Relaxed surfaces of Ti2ZnN (P63/mmc)

Miller indices refer to the conventional cell with roughly a = 3.0 Å, c = 13.3 Å. A slab's termination, or an adsorbate's site, needn't be the most stable one. Unless it was free, the lattice is the bulk crystal's, which may come from another functional.

A (0001) slab with OH added as an adsorbate (HN6OTi12Zn6), relaxed in RPBE with the first 15 atoms held:
26
Lattice="0 5.274 0 -4.5674 2.637 0 0 0 25.9717" pbc="T T F"
Zn -3.045 1.758 6.154
Zn 0 1.758 6.154
Zn -1.522 4.395 6.154
Ti -1.522 0.879 8.334
Ti -3.045 3.516 8.334
Ti 0 3.516 8.334
N 0 0 9.482
N -1.522 2.637 9.482
N -3.045 5.274 9.482
Ti -3.045 1.758 10.609
Ti 0 1.758 10.609
Ti -1.522 4.395 10.609
Zn -1.522 0.879 12.863
Zn -3.045 3.516 12.863
Zn 0 3.516 12.863
Ti -3.045 1.759 15.114
Ti 0 1.759 15.131
Ti -1.523 4.397 15.131
N -4.562 2.635 16.251
N -1.529 2.635 16.25
N -3.045 5.283 16.251
Ti -1.541 0.891 17.385
Ti -3.045 3.497 17.384
Ti -4.55 6.165 17.385
O -3.044 1.76 18.667
H -3.045 1.76 19.633

A (0001) slab with OH added as an adsorbate (HN6OTi12Zn6), relaxed in RPBE with the first 15 atoms held:
26
Lattice="0 5.274 0 -4.5674 2.637 0 0 0 25.9717" pbc="T T F"
Zn -3.045 1.758 6.154
Zn 0 1.758 6.154
Zn -1.522 4.395 6.154
Ti -1.522 0.879 8.334
Ti -3.045 3.516 8.334
Ti 0 3.516 8.334
N 0 0 9.482
N -1.522 2.637 9.482
N -3.045 5.274 9.482
Ti -3.045 1.758 10.609
Ti 0 1.758 10.609
Ti -1.522 4.395 10.609
Zn -1.522 0.879 12.863
Zn -3.045 3.516 12.863
Zn 0 3.516 12.863
Ti -3.028 1.748 15.128
Ti -0.001 1.779 15.128
Ti -1.541 4.385 15.128
N -0.001 0 16.174
N -1.523 2.638 16.26
N -3.045 5.274 16.26
Ti -1.479 0.854 17.395
Ti -3.09 3.491 17.394
Ti 0 3.567 17.395
O -0.002 5.274 18.722
H -0.001 0.003 19.692
